Relaxed structures from a DFT study of these cases:
- pentakis(dimethylamido)tantalum adsorbed on a full inhibitor layer of bis(dimethylamino)dimethylsilane (bound by SiMe2(NMe2)2 → SiC4H12N* + C2H6N*; 1.3 per nm²) on bare W(110)
- the reaction Ta(NMe2)5 → Ta(NMe2)4* + NMe2* (Ta(NMe2)5 = pentakis(dimethylamido)tantalum) at a full inhibitor layer of bis(dimethylamino)dimethylsilane (bound by SiMe2(NMe2)2 → SiC4H12N* + C2H6N*; 1.3 per nm²) on bare W(110)
- the reaction [C4H12NSi]* + Ta(NMe2)5 → NMe2* + [C4H12NSi]Ta(NMe2)4* (Ta(NMe2)5 = pentakis(dimethylamido)tantalum) at a full inhibitor layer of bis(dimethylamino)dimethylsilane (bound by SiMe2(NMe2)2 → SiC4H12N* + C2H6N*; 1.3 per nm²) on bare W(110)
- pentakis(dimethylamido)tantalum adsorbed on a full inhibitor layer of bis(dimethylamino)dimethylsilane (bound by SiMe2(NMe2)2 → SiC4H12N* + C2H6N*; 1.3 per nm²), less one molecule per cell, on bare W(110)
- the reaction Ta(NMe2)5 → Ta(NMe2)4* + NMe2* (Ta(NMe2)5 = pentakis(dimethylamido)tantalum) at a full inhibitor layer of bis(dimethylamino)dimethylsilane (bound by SiMe2(NMe2)2 → SiC4H12N* + C2H6N*; 1.3 per nm²), less one molecule per cell, on bare W(110)

They can include metastable forms and reference structures, such as a clean host or a free molecule. Learned potentials proposed many of the starting structures, and made any amorphous part.

A slab (C16H48N7SiTaW84), relaxed in r2SCAN+rVV10 with the first 42 atoms held:
157
Lattice="12.9382 0 0 -5.9863 11.47 0 0 0 27.5" pbc="T T F"
W 3.862 0.273 6
W 11.586 0.819 6
W 6.373 1.365 6
W 1.159 1.912 6
W 8.883 2.458 6
W 3.669 3.004 6
W -1.545 3.55 6
W 6.179 4.096 6
W 0.965 4.643 6
W 8.69 5.189 6
W 3.476 5.735 6
W -1.738 6.281 6
W 5.986 6.827 6
W 0.772 7.374 6
W 8.497 7.92 6
W 3.283 8.466 6
W -1.931 9.012 6
W 5.793 9.558 6
W 0.579 10.104 6
W -4.635 10.651 6
W 3.09 11.197 6
W 0 0 8.235
W 7.724 0.546 8.235
W 2.51 1.092 8.235
W 10.235 1.639 8.235
W 5.021 2.185 8.235
W -0.193 2.731 8.235
W 7.531 3.277 8.235
W 2.317 3.823 8.235
W 10.042 4.37 8.235
W 4.828 4.916 8.235
W -0.386 5.462 8.235
W 7.338 6.008 8.235
W 2.124 6.554 8.235
W -3.09 7.101 8.235
W 4.635 7.647 8.235
W -0.579 8.193 8.235
W 7.145 8.739 8.235
W 1.931 9.285 8.235
W -3.283 9.832 8.235
W 4.441 10.378 8.235
W -0.772 10.924 8.235
W 3.855 0.272 10.473
W 11.577 0.804 10.482
W 6.379 1.373 10.484
W 1.156 1.911 10.471
W 8.879 2.442 10.473
W 3.667 3 10.467
W -1.539 3.549 10.464
W 6.187 4.105 10.479
W 0.966 4.642 10.475
W 8.688 5.183 10.481
W 3.476 5.736 10.463
W -1.734 6.285 10.464
W 5.99 6.835 10.469
W 0.778 7.377 10.464
W 8.49 7.91 10.482
W 3.297 8.477 10.473
W -1.932 9.014 10.467
W 5.792 9.558 10.47
W 0.573 10.119 10.471
W -4.639 10.648 10.472
W 3.081 11.192 10.486
W 2.51 1.094 12.639
W 10.246 1.642 12.592
W 4.995 2.192 12.624
W 2.31 3.821 12.626
W 10.077 4.373 12.592
W 4.791 4.914 12.593
W -0.372 5.483 12.63
W 2.118 6.572 12.63
W -3.075 7.103 12.629
W 4.642 7.636 12.608
W -0.587 8.202 12.632
W 7.159 8.711 12.634
W 1.906 9.286 12.641
W -3.29 9.824 12.636
W -0.789 10.925 12.621
W -5.972 11.456 12.616
W 7.718 0.583 12.744
W -0.19 2.724 12.661
W 7.496 3.306 12.696
W 7.382 5.999 12.728
W 4.462 10.377 12.781
N 7.528 4.629 14.467
H 7.644 1.504 14.724
H 9.675 4.741 14.736
H -0.177 3.255 14.801
H 5.444 4.485 14.909
Si 2.474 10.408 14.858
N 4.313 10.369 15.06
H 10.631 0.974 15.314
C 8.731 4.668 15.31
H 4.301 8.255 15.262
C 7.845 0.657 15.432
C 6.411 4.562 15.422
H -0.161 5.617 15.405
H 2.288 0.627 15.581
H 5.869 9.034 15.558
H 6.05 11.417 15.606
C 10.951 0.022 15.743
H 4.251 2.109 15.685
H 2.851 4.488 15.666
C 4.79 9.129 15.705
C -0.457 3.047 15.884
H -1.555 3.128 15.908
H 8.793 3.77 15.94
H 2.224 6.12 15.877
H 6.899 0.497 15.952
H 8.735 5.56 15.952
H 8.58 1.08 16.123
H -0.16 2.024 16.104
H 6.5 3.672 16.06
H 6.398 5.456 16.061
H 2.046 8.279 16.134
H 3.925 5.781 16.222
C 1.772 9.327 16.244
H 0.683 9.394 16.194
C 2.908 5.371 16.308
C -0.289 5.325 16.47
C 2.27 0.68 16.683
N 0.208 3.996 16.708
H -1.369 5.403 16.677
H 10.725 0.011 16.819
C 4.124 2.186 16.779
H 4.564 9.143 16.779
H 1.25 0.487 17.016
N 2.736 1.976 17.148
H 4.461 3.173 17.094
H 0.234 6.062 17.081
H -3.069 11.344 17.055
H 4.771 1.427 17.241
H 2.103 9.684 17.227
N 2.6 5.05 17.69
Ta 1.603 3.32 18.053
H 2.206 7.063 18.205
H -1.609 3.363 18.26
H 10.986 1.633 18.481
C 2.812 6.206 18.533
H 3.863 6.531 18.502
N 0.058 2.208 18.786
C 11.579 2.483 18.851
H 12.789 0.171 19.282
H 4.253 3.447 19.405
H 1.452 0.859 19.61
C 0.382 1.07 19.629
H 2.549 5.98 19.565
H 11.252 2.662 19.888
N 2.227 3.526 19.968
C 3.637 3.609 20.291
H 0.089 1.236 20.677
H 3.913 4.587 20.713
H 0.358 3.671 20.902
H 3.908 2.847 21.036
C 1.417 3.777 21.137
H 1.576 4.792 21.534
H 1.663 3.078 21.951

A slab (C16H48N7SiTaW84), relaxed in r2SCAN+rVV10 with the first 42 atoms held:
157
Lattice="12.9382 0 0 -5.9863 11.47 0 0 0 27.5" pbc="T T F"
W 3.862 0.273 6
W 11.586 0.819 6
W 6.373 1.365 6
W 1.159 1.912 6
W 8.883 2.458 6
W 3.669 3.004 6
W -1.545 3.55 6
W 6.179 4.096 6
W 0.965 4.643 6
W 8.69 5.189 6
W 3.476 5.735 6
W -1.738 6.281 6
W 5.986 6.827 6
W 0.772 7.374 6
W 8.497 7.92 6
W 3.283 8.466 6
W -1.931 9.012 6
W 5.793 9.558 6
W 0.579 10.104 6
W -4.635 10.651 6
W 3.09 11.197 6
W 0 0 8.235
W 7.724 0.546 8.235
W 2.51 1.092 8.235
W 10.235 1.639 8.235
W 5.021 2.185 8.235
W -0.193 2.731 8.235
W 7.531 3.277 8.235
W 2.317 3.823 8.235
W 10.042 4.37 8.235
W 4.828 4.916 8.235
W -0.386 5.462 8.235
W 7.338 6.008 8.235
W 2.124 6.554 8.235
W -3.09 7.101 8.235
W 4.635 7.647 8.235
W -0.579 8.193 8.235
W 7.145 8.739 8.235
W 1.931 9.285 8.235
W -3.283 9.832 8.235
W 4.441 10.378 8.235
W -0.772 10.924 8.235
W -1.735 6.286 10.449
W -1.926 9.004 10.446
W 3.85 0.261 10.482
W 11.591 0.827 10.503
W 6.384 1.371 10.482
W 1.174 1.916 10.486
W 8.879 2.44 10.479
W 3.669 2.979 10.47
W -1.534 3.547 10.47
W 6.183 4.099 10.481
W 0.953 4.627 10.481
W 8.684 5.184 10.47
W 3.465 5.72 10.466
W 5.987 6.833 10.461
W 0.784 7.365 10.462
W 8.496 7.921 10.466
W 3.296 8.471 10.465
W 5.785 9.568 10.459
W 0.578 10.12 10.46
W -4.633 10.665 10.48
W 3.09 11.198 10.501
W 10.049 4.376 12.546
W 12.905 0.001 12.598
W 10.239 1.661 12.631
W 4.997 2.183 12.63
W 4.78 4.909 12.588
W -0.368 5.502 12.607
W 2.124 6.55 12.643
W -3.087 7.126 12.609
W 4.637 7.651 12.582
W -0.597 8.19 12.607
W 7.139 8.712 12.603
W 1.888 9.27 12.625
W -0.752 10.914 12.57
W 7.722 0.58 12.748
W 7.462 3.331 12.708
W 2.342 3.743 12.713
W 7.391 6.022 12.69
W -3.329 9.812 12.675
W 2.527 1.049 12.797
W -0.15 2.769 12.809
W 4.446 10.384 12.786
N 7.29 4.763 14.473
N -3.433 10.95 14.493
H 7.741 1.474 14.635
H 10.628 2.272 14.729
H 5.146 4.712 14.748
H -5.543 10.713 14.714
H 4.464 1.634 14.834
H -1.925 4.721 14.764
H 3.99 7.937 14.821
H -0.266 5.352 14.928
Si 2.3 10.258 14.886
H -1.331 10.951 14.888
N -0.429 3.23 15.019
H 9.294 4.413 14.98
C 6.08 5.055 15.246
H 3.329 5.715 15.22
H 1.909 6.778 15.233
N 4.12 10.032 15.159
C -0.963 4.562 15.268
C -4.623 10.723 15.326
C 7.856 0.606 15.354
H 11.952 1.279 15.448
C 11.514 2.266 15.428
C 8.384 4.781 15.449
H 5.58 8.531 15.409
C -2.283 10.693 15.376
H 5.701 2.732 15.515
Ta 1.789 3.203 15.519
H 5.998 6.123 15.474
C 4.496 8.653 15.493
H -2.244 9.63 15.642
C 4.776 2.187 15.737
H 8.575 5.788 15.845
C 2.518 6.079 15.848
H -4.585 9.732 15.803
H 6.904 0.564 15.883
H 8.61 0.999 16.04
H 1.255 0.034 16.082
H 10.392 0.404 16.138
N 3.703 3.031 16.193
H 6.086 4.505 16.193
C 4.692 10.839 16.24
H 5.783 10.767 16.238
H 8.154 4.104 16.287
H -1.135 4.75 16.339
H 0.388 9.589 16.296
H -2.343 11.283 16.293
H 11.049 2.504 16.394
N 1.722 4.989 16.356
C 1.47 9.477 16.414
H 5.042 1.422 16.482
H 1.677 8.418 16.537
H 4.186 8.4 16.517
H 2.94 6.658 16.679
N 1.312 2.066 17.191
H 4.332 10.475 17.213
H 1.766 10.004 17.329
H 4.282 4.718 17.351
H 0.39 6.249 17.397
H 3.199 1.182 17.537
C 4.042 3.657 17.474
H -0.581 2.918 17.604
C 1.044 5.383 17.573
H -0.493 1.176 17.907
C 0.071 2.121 17.945
H 4.907 3.169 17.937
C 2.212 1.235 17.98
H 0.442 4.576 17.981
H 1.826 0.21 18.082
H 3.21 3.597 18.177
H 1.776 5.677 18.338
H 2.313 1.632 19
H 0.292 2.316 19.004

A slab (C16H48N7SiTaW84), relaxed in r2SCAN+rVV10 with the first 42 atoms held:
157
Lattice="12.9382 0 0 -5.9863 11.47 0 0 0 27.5" pbc="T T F"
W 3.862 0.273 6
W 11.586 0.819 6
W 6.373 1.365 6
W 1.159 1.912 6
W 8.883 2.458 6
W 3.669 3.004 6
W -1.545 3.55 6
W 6.179 4.096 6
W 0.965 4.643 6
W 8.69 5.189 6
W 3.476 5.735 6
W -1.738 6.281 6
W 5.986 6.827 6
W 0.772 7.374 6
W 8.497 7.92 6
W 3.283 8.466 6
W -1.931 9.012 6
W 5.793 9.558 6
W 0.579 10.104 6
W -4.635 10.651 6
W 3.09 11.197 6
W 0 0 8.235
W 7.724 0.546 8.235
W 2.51 1.092 8.235
W 10.235 1.639 8.235
W 5.021 2.185 8.235
W -0.193 2.731 8.235
W 7.531 3.277 8.235
W 2.317 3.823 8.235
W 10.042 4.37 8.235
W 4.828 4.916 8.235
W -0.386 5.462 8.235
W 7.338 6.008 8.235
W 2.124 6.554 8.235
W -3.09 7.101 8.235
W 4.635 7.647 8.235
W -0.579 8.193 8.235
W 7.145 8.739 8.235
W 1.931 9.285 8.235
W -3.283 9.832 8.235
W 4.441 10.378 8.235
W -0.772 10.924 8.235
W -1.743 6.283 10.448
W 0.577 10.122 10.448
W 3.852 0.266 10.473
W 11.594 0.829 10.509
W 6.391 1.371 10.484
W 1.167 1.911 10.485
W 8.883 2.44 10.475
W 3.678 2.992 10.454
W -1.532 3.549 10.481
W 6.184 4.094 10.479
W 0.947 4.627 10.479
W 8.688 5.189 10.474
W 3.465 5.721 10.466
W 5.987 6.832 10.456
W 0.776 7.365 10.454
W 8.492 7.926 10.482
W 3.3 8.472 10.464
W -1.94 9.013 10.465
W 5.79 9.568 10.478
W -4.638 10.663 10.475
W 3.09 11.197 10.489
W 0.01 0.023 12.635
W 10.24 1.65 12.615
W 4.997 2.177 12.637
W 10.034 4.386 12.553
W 4.793 4.919 12.596
W -0.373 5.507 12.616
W 2.142 6.543 12.627
W 4.625 7.628 12.595
W -0.557 8.206 12.577
W 7.118 8.726 12.594
W 1.898 9.274 12.609
W -0.767 10.906 12.589
W 7.733 0.57 12.735
W 2.498 1.076 12.661
W 7.485 3.316 12.702
W 2.349 3.777 12.693
W 7.364 6.005 12.698
W -3.128 7.123 12.672
W -3.248 9.816 12.72
W 4.467 10.379 12.781
W -0.165 2.764 12.859
N 7.376 4.701 14.48
N -3.166 8.428 14.463
H -1.528 5.14 14.579
H 5.29 2.535 14.654
H 0.259 5.514 14.733
H 7.714 1.383 14.757
H 5.25 4.641 14.811
H -1.046 8.389 14.823
H 9.461 4.724 14.875
H 7.699 8.757 14.861
Si 2.396 10.251 14.856
H 4.028 7.938 14.989
N -0.264 3.478 15.063
C -0.583 4.894 15.119
N 4.221 10.049 15.06
H 10.68 2.784 15.244
H 2.628 0.199 15.282
H 4.761 0.925 15.302
C 6.196 4.84 15.342
C 8.592 8.315 15.335
Ta 1.924 3.079 15.394
C 8.509 4.618 15.406
C -2.005 8.42 15.364
H 5.649 8.544 15.436
C 7.935 0.536 15.461
H 3.57 5.686 15.548
H 10.628 0.545 15.574
C 4.919 1.982 15.563
H 8.359 7.278 15.591
C 4.576 8.711 15.55
C -1.304 2.765 15.795
H 6.143 5.852 15.763
H 6 10.912 15.769
H 11.954 1.743 15.925
H 8.507 3.656 15.935
C 4.917 11.021 15.895
H -2.032 7.542 16.025
H -1.975 9.327 15.985
H -4.745 10.841 15.95
H 7.03 0.419 16.056
H 8.724 0.943 16.097
N 3.802 2.649 16.143
H -0.744 5.263 16.138
H 1.659 8.163 16.06
C 1.974 0.159 16.163
H 5.794 2.029 16.224
H 6.214 4.122 16.171
H 8.48 5.418 16.161
H -4.191 8.877 16.265
C 1.609 9.233 16.258
H 0.554 9.513 16.313
N 1.319 1.42 16.398
N 1.98 4.731 16.529
C 3.133 5.612 16.543
H 4.304 8.598 16.609
H -1.482 3.22 16.783
H 2.832 6.618 16.856
H 4.663 10.89 16.959
H -3.409 11.311 17.029
H 3.905 5.259 17.245
H 2.069 9.448 17.23
C 3.902 2.568 17.593
H -0.125 0.644 17.741
C 0.67 1.404 17.69
H 0.271 4.338 17.704
C 1.138 4.998 17.675
H 0.775 6.036 17.671
H 0.22 2.365 17.933
H 4.864 2.969 17.946
H 3.84 1.531 17.954
H 3.103 3.133 18.073
H 1.391 1.164 18.487
H 1.692 4.856 18.616

A slab (C6H18N2SiW84), relaxed in r2SCAN+rVV10 with the first 42 atoms held:
111
Lattice="12.9382 0 0 -5.9863 11.47 0 0 0 25" pbc="T T F"
W 3.862 0.273 6
W 11.586 0.819 6
W 6.373 1.365 6
W 1.159 1.912 6
W 8.883 2.458 6
W 3.669 3.004 6
W -1.545 3.55 6
W 6.179 4.096 6
W 0.965 4.643 6
W 8.69 5.189 6
W 3.476 5.735 6
W -1.738 6.281 6
W 5.986 6.827 6
W 0.772 7.374 6
W 8.497 7.92 6
W 3.283 8.466 6
W -1.931 9.012 6
W 5.793 9.558 6
W 0.579 10.104 6
W -4.635 10.651 6
W 3.09 11.197 6
W 0 0 8.235
W 7.724 0.546 8.235
W 2.51 1.092 8.235
W 10.235 1.639 8.235
W 5.021 2.185 8.235
W -0.193 2.731 8.235
W 7.531 3.277 8.235
W 2.317 3.823 8.235
W 10.042 4.37 8.235
W 4.828 4.916 8.235
W -0.386 5.462 8.235
W 7.338 6.008 8.235
W 2.124 6.554 8.235
W -3.09 7.101 8.235
W 4.635 7.647 8.235
W -0.579 8.193 8.235
W 7.145 8.739 8.235
W 1.931 9.285 8.235
W -3.283 9.832 8.235
W 4.441 10.378 8.235
W -0.772 10.924 8.235
W 3.858 0.27 10.471
W 11.575 0.802 10.482
W 6.381 1.371 10.482
W 1.157 1.913 10.468
W 8.88 2.441 10.476
W 3.669 2.998 10.465
W -1.541 3.553 10.464
W 6.187 4.103 10.48
W 0.967 4.643 10.474
W 8.685 5.183 10.481
W 3.474 5.734 10.466
W -1.736 6.285 10.463
W 5.989 6.834 10.47
W 0.777 7.377 10.466
W 8.489 7.91 10.48
W 3.297 8.476 10.472
W -1.931 9.013 10.467
W 5.793 9.558 10.469
W 0.576 10.118 10.471
W -4.638 10.649 10.473
W 3.081 11.193 10.487
W 2.509 1.098 12.636
W 10.251 1.653 12.6
W 4.991 2.185 12.621
W -0.177 2.722 12.633
W 2.299 3.815 12.641
W 10.084 4.375 12.602
W 4.782 4.911 12.595
W -0.369 5.47 12.633
W 2.115 6.57 12.632
W -3.077 7.096 12.631
W 4.639 7.645 12.606
W -0.584 8.194 12.63
W 7.154 8.714 12.631
W 1.914 9.282 12.643
W -3.29 9.821 12.635
W -0.785 10.921 12.617
W -5.968 11.466 12.617
W 7.719 0.585 12.746
W 7.487 3.308 12.698
W 7.378 6.001 12.727
W 4.461 10.385 12.786
N 7.421 4.641 14.467
H 7.587 1.468 14.717
H 5.297 4.559 14.81
H 9.539 4.705 14.835
Si 2.509 10.404 14.859
N 4.348 10.457 15.057
H 10.559 1.088 15.265
H 4.43 8.353 15.323
C 7.804 0.622 15.426
C 6.25 4.606 15.361
C 8.58 4.678 15.375
H 12.013 0.147 15.588
H 5.968 9.204 15.563
C 10.926 0.162 15.716
C 4.889 9.258 15.731
H 6.852 0.429 15.925
H 6.266 3.709 15.996
H 8.584 3.795 16.026
H 6.228 5.497 15.998
H 8.564 5.582 15.997
H 8.505 1.073 16.133
H 2.153 8.226 16.084
H 0.771 9.31 16.2
C 1.862 9.267 16.225
H 10.691 0.163 16.789
H 4.686 9.298 16.808
H 2.202 9.61 17.208
